Relaxed structures from a DFT study of Mo(CH3NCH2)(N(CH3)2)3 adsorbed on Mo(110)

They can include metastable forms and reference structures, such as a clean host or a free molecule. Learned potentials proposed many of the starting structures, and made any amorphous part.

A slab (C8H23Mo101N4), relaxed in rev-vdW-DF2 with the first 50 atoms held:
136
Lattice="13.6343 0 0 -4.5448 12.8545 0 0 0 25" pbc="T T F"
Mo 0 0 6
Mo 2.727 0 6
Mo 5.454 0 6
Mo 8.181 0 6
Mo 10.907 0 6
Mo -0.909 2.571 6
Mo 1.818 2.571 6
Mo 4.545 2.571 6
Mo 7.272 2.571 6
Mo 9.998 2.571 6
Mo -1.818 5.142 6
Mo 0.909 5.142 6
Mo 3.636 5.142 6
Mo 6.363 5.142 6
Mo 9.089 5.142 6
Mo -2.727 7.713 6
Mo 0 7.713 6
Mo 2.727 7.713 6
Mo 5.454 7.713 6
Mo 8.181 7.713 6
Mo -3.636 10.284 6
Mo -0.909 10.284 6
Mo 1.818 10.284 6
Mo 4.545 10.284 6
Mo 7.272 10.284 6
Mo 0.909 1.286 8.226
Mo 3.636 1.286 8.226
Mo 6.363 1.286 8.226
Mo 9.089 1.286 8.226
Mo 11.816 1.286 8.226
Mo 0 3.856 8.226
Mo 2.727 3.856 8.226
Mo 5.454 3.856 8.226
Mo 8.181 3.856 8.226
Mo 10.907 3.856 8.226
Mo -0.909 6.427 8.226
Mo 1.818 6.427 8.226
Mo 4.545 6.427 8.226
Mo 7.272 6.427 8.226
Mo 9.999 6.427 8.226
Mo -1.818 8.998 8.226
Mo 0.909 8.998 8.226
Mo 3.636 8.998 8.226
Mo 6.363 8.998 8.226
Mo 9.089 8.998 8.226
Mo -2.727 11.569 8.226
Mo 0 11.569 8.226
Mo 2.727 11.569 8.226
Mo 5.454 11.569 8.226
Mo 8.181 11.569 8.226
Mo 8.179 0.002 10.447
Mo -1.812 5.138 10.448
Mo 5.447 7.7 10.437
Mo 8.162 7.691 10.428
Mo 2.725 0.009 10.451
Mo -0.903 2.557 10.457
Mo 1.813 2.578 10.457
Mo 4.547 2.573 10.46
Mo 7.276 2.574 10.457
Mo 9.999 2.571 10.451
Mo 0.907 5.145 10.452
Mo 3.632 5.142 10.461
Mo 6.36 5.132 10.463
Mo 9.098 5.141 10.454
Mo -0.02 7.73 10.47
Mo 2.728 7.716 10.457
Mo 10.9 7.721 10.464
Mo -3.63 10.289 10.459
Mo -0.923 10.297 10.458
Mo 1.816 10.281 10.454
Mo 4.55 10.28 10.464
Mo 7.279 10.274 10.462
Mo -4.521 12.841 10.47
Mo 6.378 12.84 10.467
Mo 0.913 12.851 10.451
Mo 3.677 1.323 12.537
Mo 0.883 1.314 12.619
Mo 6.38 1.29 12.599
Mo 9.084 1.294 12.602
Mo 11.792 1.29 12.58
Mo 8.18 3.845 12.604
Mo 10.908 3.836 12.585
Mo -0.006 3.864 12.597
Mo 2.731 3.88 12.6
Mo 5.462 3.867 12.599
Mo -0.885 6.389 12.577
Mo 1.83 6.427 12.594
Mo 4.552 6.439 12.593
Mo 7.277 6.437 12.569
Mo 10.005 6.408 12.579
Mo 0.903 8.996 12.592
Mo 3.619 8.997 12.582
Mo 6.397 8.995 12.616
Mo 9.129 8.978 12.647
Mo 0.042 11.571 12.578
Mo 2.738 11.568 12.604
Mo 5.402 11.596 12.603
Mo -2.658 11.584 12.681
Mo 8.163 11.57 12.748
Mo -1.837 8.969 12.81
C 6.716 10.616 14.316
H 6.579 9.532 14.649
H 1.766 1.237 14.68
H 5.819 11.169 14.729
H 0.098 0.471 14.755
Mo 9.793 10.016 14.806
N -2.79 11.964 14.834
H 10.278 6.992 14.882
N -1.942 8.607 14.947
N 7.938 11.185 14.852
C 1.135 0.406 15.127
H -1.62 6.493 15.084
H -0.847 11.196 15.221
C -2.386 7.26 15.347
H 7.567 7.527 15.319
H -0.093 9.632 15.329
H 3.539 0.092 15.445
C -1.519 11.976 15.583
H -0.098 7.923 15.748
C -0.72 8.838 15.75
H 7.039 12.818 15.901
C 7.657 11.922 16.098
H 1.129 0.652 16.207
N 8.967 8.83 16.181
C 7.966 7.796 16.308
H -2.536 7.186 16.443
H 8.581 12.232 16.595
H -1.69 11.834 16.671
H 8.396 6.881 16.768
H -0.963 9.084 16.803
H 7.108 11.26 16.789
H 7.125 8.119 16.956
H -3.339 9.985 17.373
C 9.513 9.208 17.477
H 9.977 8.343 17.993
H 8.731 9.617 18.147

A slab (C8H23Mo101N4), relaxed in rev-vdW-DF2 with the first 50 atoms held:
136
Lattice="13.6343 0 0 -4.5448 12.8545 0 0 0 25" pbc="T T F"
Mo 0 0 6
Mo 2.727 0 6
Mo 5.454 0 6
Mo 8.181 0 6
Mo 10.907 0 6
Mo -0.909 2.571 6
Mo 1.818 2.571 6
Mo 4.545 2.571 6
Mo 7.272 2.571 6
Mo 9.998 2.571 6
Mo -1.818 5.142 6
Mo 0.909 5.142 6
Mo 3.636 5.142 6
Mo 6.363 5.142 6
Mo 9.089 5.142 6
Mo -2.727 7.713 6
Mo 0 7.713 6
Mo 2.727 7.713 6
Mo 5.454 7.713 6
Mo 8.181 7.713 6
Mo -3.636 10.284 6
Mo -0.909 10.284 6
Mo 1.818 10.284 6
Mo 4.545 10.284 6
Mo 7.272 10.284 6
Mo 0.909 1.286 8.226
Mo 3.636 1.286 8.226
Mo 6.363 1.286 8.226
Mo 9.089 1.286 8.226
Mo 11.816 1.286 8.226
Mo 0 3.856 8.226
Mo 2.727 3.856 8.226
Mo 5.454 3.856 8.226
Mo 8.181 3.856 8.226
Mo 10.907 3.856 8.226
Mo -0.909 6.427 8.226
Mo 1.818 6.427 8.226
Mo 4.545 6.427 8.226
Mo 7.272 6.427 8.226
Mo 9.999 6.427 8.226
Mo -1.818 8.998 8.226
Mo 0.909 8.998 8.226
Mo 3.636 8.998 8.226
Mo 6.363 8.998 8.226
Mo 9.089 8.998 8.226
Mo -2.727 11.569 8.226
Mo 0 11.569 8.226
Mo 2.727 11.569 8.226
Mo 5.454 11.569 8.226
Mo 8.181 11.569 8.226
Mo 1.828 2.571 10.446
Mo 11.811 5.134 10.442
Mo 8.178 7.722 10.448
Mo 1.832 10.3 10.425
Mo 0.006 0 10.45
Mo 2.724 -0.001 10.454
Mo 5.451 0.005 10.455
Mo 8.184 0.005 10.464
Mo 10.909 0 10.461
Mo -0.91 2.572 10.454
Mo 4.546 2.572 10.452
Mo 7.269 2.573 10.46
Mo 9.986 2.564 10.454
Mo 6.358 5.145 10.455
Mo 9.082 5.14 10.46
Mo 0.89 5.16 10.471
Mo 3.61 5.155 10.473
Mo -2.707 7.705 10.469
Mo -0.006 7.71 10.476
Mo 2.712 7.719 10.461
Mo 5.452 7.71 10.451
Mo -3.612 10.27 10.473
Mo -0.895 10.281 10.451
Mo 4.549 10.281 10.455
Mo 7.276 10.284 10.456
Mo 9.916 6.451 12.548
Mo 0.911 1.283 12.598
Mo 3.632 1.305 12.593
Mo 6.368 1.299 12.595
Mo 9.09 1.287 12.603
Mo 11.823 1.266 12.579
Mo 0.062 3.818 12.575
Mo 2.749 3.853 12.592
Mo 5.455 3.854 12.601
Mo 8.178 3.86 12.604
Mo 10.888 3.864 12.601
Mo 4.557 6.423 12.584
Mo 7.244 6.43 12.6
Mo 0.896 8.992 12.645
Mo 3.635 9.005 12.566
Mo 6.369 9.003 12.59
Mo 9.066 9.019 12.595
Mo -2.727 11.587 12.583
Mo 0.009 11.588 12.557
Mo 2.72 11.556 12.57
Mo 5.462 11.576 12.598
Mo 8.181 11.57 12.596
Mo -1.019 6.361 12.718
Mo 1.81 6.465 12.8
Mo -1.763 8.992 12.771
C -1.115 4.683 14.302
H 11.57 4.145 14.634
H -0.292 3.991 14.679
Mo 0.049 7.8 14.827
N -1.089 5.996 14.931
N -1.933 9.05 14.921
N 1.932 6.591 14.98
H 3.184 8.325 14.989
H 10.207 7.53 15.057
H 9.583 9.212 15.071
H 1.782 10.808 15.058
H -0.85 10.864 15.206
H 4.035 6.766 15.286
H -2.634 11.03 15.278
C 10.414 8.546 15.416
H 1.058 4.723 15.536
C 3.103 7.34 15.475
C -1.772 10.377 15.543
H 2.823 4.804 15.709
C 1.882 5.378 15.818
H 10.737 5.604 16.014
N 0.877 9.167 15.989
C 1.639 10.391 16.066
C -1.856 5.933 16.19
H 10.363 8.555 16.526
H 2.636 10.219 16.521
H 3.041 7.505 16.57
H -1.885 6.907 16.693
H -1.757 10.301 16.65
H 1.119 11.146 16.69
H -1.375 5.202 16.864
H 1.773 5.646 16.889
H 0.08 7.666 17.282
C 0.582 8.654 17.325
H 1.508 8.508 17.913
H -0.082 9.337 17.889

A slab (C8H23Mo101N4), relaxed in rev-vdW-DF2 with the first 50 atoms held:
136
Lattice="13.6343 0 0 -4.5448 12.8545 0 0 0 25" pbc="T T F"
Mo 0 0 6
Mo 2.727 0 6
Mo 5.454 0 6
Mo 8.181 0 6
Mo 10.907 0 6
Mo -0.909 2.571 6
Mo 1.818 2.571 6
Mo 4.545 2.571 6
Mo 7.272 2.571 6
Mo 9.998 2.571 6
Mo -1.818 5.142 6
Mo 0.909 5.142 6
Mo 3.636 5.142 6
Mo 6.363 5.142 6
Mo 9.089 5.142 6
Mo -2.727 7.713 6
Mo 0 7.713 6
Mo 2.727 7.713 6
Mo 5.454 7.713 6
Mo 8.181 7.713 6
Mo -3.636 10.284 6
Mo -0.909 10.284 6
Mo 1.818 10.284 6
Mo 4.545 10.284 6
Mo 7.272 10.284 6
Mo 0.909 1.286 8.226
Mo 3.636 1.286 8.226
Mo 6.363 1.286 8.226
Mo 9.089 1.286 8.226
Mo 11.816 1.286 8.226
Mo 0 3.856 8.226
Mo 2.727 3.856 8.226
Mo 5.454 3.856 8.226
Mo 8.181 3.856 8.226
Mo 10.907 3.856 8.226
Mo -0.909 6.427 8.226
Mo 1.818 6.427 8.226
Mo 4.545 6.427 8.226
Mo 7.272 6.427 8.226
Mo 9.999 6.427 8.226
Mo -1.818 8.998 8.226
Mo 0.909 8.998 8.226
Mo 3.636 8.998 8.226
Mo 6.363 8.998 8.226
Mo 9.089 8.998 8.226
Mo -2.727 11.569 8.226
Mo 0 11.569 8.226
Mo 2.727 11.569 8.226
Mo 5.454 11.569 8.226
Mo 8.181 11.569 8.226
Mo 8.183 0 10.44
Mo 9.992 2.574 10.445
Mo -1.814 5.143 10.446
Mo 3.642 5.13 10.438
Mo -2.723 7.711 10.447
Mo 5.472 7.726 10.448
Mo 1.823 10.281 10.449
Mo 4.537 10.289 10.448
Mo -1.823 12.843 10.428
Mo 5.45 0.009 10.46
Mo 10.907 0.007 10.457
Mo 1.797 2.55 10.457
Mo 4.516 2.598 10.479
Mo 7.248 2.584 10.464
Mo 12.71 2.58 10.45
Mo 0.932 5.122 10.487
Mo 9.078 5.143 10.452
Mo 6.337 5.173 10.48
Mo 0.01 7.711 10.45
Mo 2.752 7.692 10.484
Mo 8.194 7.709 10.454
Mo -3.632 10.277 10.461
Mo -0.902 10.287 10.452
Mo 7.276 10.291 10.46
Mo 9.084 12.848 10.462
Mo 0.89 1.246 12.53
Mo 6.38 9.051 12.519
Mo 3.637 1.285 12.596
Mo 6.431 1.256 12.591
Mo 9.099 1.287 12.601
Mo 11.798 1.281 12.593
Mo 8.188 3.844 12.575
Mo -0.083 3.892 12.626
Mo 10.885 3.861 12.597
Mo 1.856 6.422 12.645
Mo 7.323 6.407 12.618
Mo 10.014 6.433 12.594
Mo -0.922 6.463 12.568
Mo -1.811 9.005 12.598
Mo 0.914 8.994 12.583
Mo 9.117 9.012 12.594
Mo 3.614 9.054 12.592
Mo -2.713 11.562 12.59
Mo 0.007 11.555 12.582
Mo 2.726 11.58 12.605
Mo 5.453 11.6 12.594
Mo 8.186 11.568 12.601
Mo 5.438 3.861 12.746
Mo 2.621 3.831 12.795
Mo 4.548 6.466 12.762
C 5.093 2.183 14.282
H 4.151 1.603 14.563
H 5.929 1.549 14.707
H 0.431 4.819 14.659
H 7.117 7.396 14.683
Mo 3.608 5.063 14.849
H 6.92 5.573 14.779
H 0.024 3.037 14.895
N 5.125 3.512 14.879
N 5.107 6.696 14.881
N 2.102 3.526 14.991
C 6.532 6.546 15.148
H 0.904 7.221 15.064
C 0.698 3.881 15.2
H 3.671 8.23 15.249
H 5.373 8.791 15.177
H 1.864 1.462 15.538
C 4.707 7.967 15.511
H 7.051 3.267 15.777
C 2.338 2.393 15.906
N 2.458 6.178 16.024
H 3.402 2.201 16.071
C 6.018 3.541 16.057
C 1.317 7.054 16.075
H 6.789 6.614 16.225
H 0.451 4.074 16.265
H 6.034 4.539 16.51
H 1.588 8.05 16.488
H 4.788 7.909 16.616
H 0.507 6.643 16.713
H 5.659 2.823 16.815
H 1.898 2.625 16.894
H 3.829 5.145 17.274
C 2.948 5.823 17.343
H 2.183 5.287 17.939
H 3.279 6.71 17.921

A slab (C8H23Mo101N4), relaxed in rev-vdW-DF2 with the first 50 atoms held:
136
Lattice="13.6343 0 0 -4.5448 12.8545 0 0 0 25" pbc="T T F"
Mo 0 0 6
Mo 2.727 0 6
Mo 5.454 0 6
Mo 8.181 0 6
Mo 10.907 0 6
Mo -0.909 2.571 6
Mo 1.818 2.571 6
Mo 4.545 2.571 6
Mo 7.272 2.571 6
Mo 9.998 2.571 6
Mo -1.818 5.142 6
Mo 0.909 5.142 6
Mo 3.636 5.142 6
Mo 6.363 5.142 6
Mo 9.089 5.142 6
Mo -2.727 7.713 6
Mo 0 7.713 6
Mo 2.727 7.713 6
Mo 5.454 7.713 6
Mo 8.181 7.713 6
Mo -3.636 10.284 6
Mo -0.909 10.284 6
Mo 1.818 10.284 6
Mo 4.545 10.284 6
Mo 7.272 10.284 6
Mo 0.909 1.286 8.226
Mo 3.636 1.286 8.226
Mo 6.363 1.286 8.226
Mo 9.089 1.286 8.226
Mo 11.816 1.286 8.226
Mo 0 3.856 8.226
Mo 2.727 3.856 8.226
Mo 5.454 3.856 8.226
Mo 8.181 3.856 8.226
Mo 10.907 3.856 8.226
Mo -0.909 6.427 8.226
Mo 1.818 6.427 8.226
Mo 4.545 6.427 8.226
Mo 7.272 6.427 8.226
Mo 9.999 6.427 8.226
Mo -1.818 8.998 8.226
Mo 0.909 8.998 8.226
Mo 3.636 8.998 8.226
Mo 6.363 8.998 8.226
Mo 9.089 8.998 8.226
Mo -2.727 11.569 8.226
Mo 0 11.569 8.226
Mo 2.727 11.569 8.226
Mo 5.454 11.569 8.226
Mo 8.181 11.569 8.226
Mo -1.816 5.141 10.447
Mo 6.353 5.132 10.437
Mo 5.439 7.688 10.428
Mo 1.812 10.288 10.448
Mo 0.009 0.001 10.451
Mo 5.458 0 10.452
Mo 1.819 2.574 10.46
Mo 4.546 2.568 10.461
Mo 7.274 2.573 10.457
Mo 9.997 2.568 10.454
Mo 12.721 2.574 10.451
Mo 0.91 5.147 10.457
Mo 3.628 5.136 10.463
Mo 9.084 5.146 10.464
Mo 0 7.713 10.451
Mo 2.723 7.72 10.454
Mo 8.169 7.716 10.462
Mo 10.888 7.722 10.467
Mo -0.924 10.284 10.457
Mo 4.555 10.28 10.464
Mo 7.275 10.291 10.459
Mo 9.978 10.302 10.47
Mo 3.659 12.842 10.47
Mo 6.38 12.846 10.458
Mo -1.81 12.852 10.457
Mo 0.931 1.337 12.537
Mo 3.657 1.298 12.6
Mo 6.358 1.297 12.594
Mo 9.089 1.28 12.592
Mo 11.805 1.326 12.578
Mo 8.185 3.841 12.582
Mo -0.002 3.875 12.599
Mo 2.734 3.868 12.599
Mo 5.463 3.867 12.593
Mo 10.902 3.867 12.604
Mo -0.899 6.425 12.602
Mo 1.808 6.423 12.604
Mo 4.552 6.436 12.569
Mo 10.041 6.388 12.604
Mo 7.257 6.458 12.616
Mo -1.806 8.977 12.58
Mo 0.889 8.992 12.585
Mo 3.615 8.998 12.579
Mo 6.33 9.029 12.647
Mo -2.691 11.554 12.619
Mo 0.009 11.566 12.597
Mo 2.682 11.579 12.577
Mo 9.096 8.982 12.749
Mo 8.172 11.639 12.68
Mo 5.432 11.542 12.808
C 8.678 7.301 14.316
H 7.702 6.809 14.649
H 9.499 6.64 14.73
H -3.059 12.361 14.683
Mo 7.086 10.004 14.805
H -3.227 10.533 14.762
N 8.572 11.644 14.832
N 8.805 8.643 14.853
H 4.072 9.455 14.88
N 5.125 11.325 14.946
H 3.024 10.927 15.077
C -3.634 11.49 15.131
H 11.749 0.374 15.203
H 10.023 0.555 15.329
H 5.5 7.067 15.328
C 4.001 10.46 15.344
H -0.181 0.799 15.441
C 8.159 12.85 15.575
C 4.937 12.554 15.749
H 3.868 12.837 15.747
H 10.64 8.338 15.908
C 9.589 8.623 16.101
N 6.242 8.833 16.183
H -3.404 11.569 16.211
C 5.603 7.544 16.312
H 3.978 10.296 16.44
H 9.574 9.599 16.597
H 8.071 12.645 16.663
H 4.589 7.644 16.754
H 9.145 7.887 16.792
H 5.25 12.407 16.802
H 6.18 6.868 16.978
H 6.873 10.48 17.369
C 6.407 9.482 17.475
H 5.434 9.627 17.988
H 7.054 8.887 18.151
